Relaxed crystal structures

Ca2RhO4 (Cmce), relaxed in r2SCAN:
{"group": "Cmce", "cell": {"a": 12.405, "b": 5.281, "c": 5.281}, "sites": [["Ca", "8d", 0.348, 0, 0], ["Rh", "4a", 0, 0, 0], ["O", "8d", 0.1649, 0, 0], ["O", "8f", 0, 0.1793, 0.3209]]}

Bi2Rh2O7 (Fd-3m), relaxed in r2SCAN:
{"group": "Fd-3m", "origin": 2, "cell": {"a": 10.279}, "sites": [["Bi", "16d", 0.5, 0.5, 0.5], ["Rh", "16c", 0, 0, 0], ["O", "48f", 0.3312, 0.125, 0.125], ["O", "8b", 0.375, 0.375, 0.375]]}

Bi4Rh4O13 (F-43m), relaxed in r2SCAN:
{"group": "F-43m", "cell": {"a": 10.163}, "sites": [["Bi", "16e", 0.879, 0.879, 0.879], ["Rh", "16e", 0.3764, 0.3764, 0.3764], ["O", "24f", 0.294, 0, 0], ["O", "24g", 0.4641, 0.25, 0.25], ["O", "4d", 0.75, 0.75, 0.75]]}

AgRhO2 (R-3m), relaxed in SCAN:
{"group": "R-3m", "cell": {"a": 3.072, "c": 18.619}, "sites": [["Ag", "3a", 0, 0, 0], ["Rh", "3b", 0, 0, 0.5], ["O", "6c", 0, 0, 0.1125]]}

RhVO4 (P2/c), relaxed in SCAN:
{"group": "P2/c", "cell": {"a": 4.354, "b": 5.545, "c": 4.883, "beta": 89.68}, "sites": [["Rh", "2f", 0.5, 0.6489, 0.25], ["V", "2e", 0, 0.1607, 0.25], ["O", "4g", 0.2244, 0.1075, 0.9297], ["O", "4g", 0.2536, 0.3764, 0.4077]]}

AgRhO2 (P63/mmc), relaxed in r2SCAN:
{"group": "P6_3/mmc", "cell": {"a": 3.076, "c": 12.453}, "sites": [["Ag", "2c", "1/3", "2/3", 0.25], ["Rh", "2a", 0, 0, 0], ["O", "4f", "1/3", "2/3", 0.0811]]}

Bi3Rh3O11 (P-1), relaxed in r2SCAN:
{"group": "P-1", "cell": {"a": 3.9, "b": 5.56, "c": 10.215, "alpha": 78.83, "beta": 79.41, "gamma": 89.67}, "sites": [["Bi", "1a", 0, 0, 0], ["Bi", "2i", 0.2411, 0.6045, 0.6464], ["Rh", "1e", 0.5, 0.5, 0], ["Rh", "2i", 0.3691, 0.907, 0.2688], ["O", "1c", 0, 0.5, 0], ["O", "2i", 0.1189, 0.0984, 0.7536], ["O", "2i", 0.306, 0.1501, 0.3792], ["O", "2i", 0.3123, 0.6343, 0.4237], ["O", "2i", 0.438, 0.6151, 0.1727], ["O", "2i", 0.4553, 0.1471, 0.09]]}
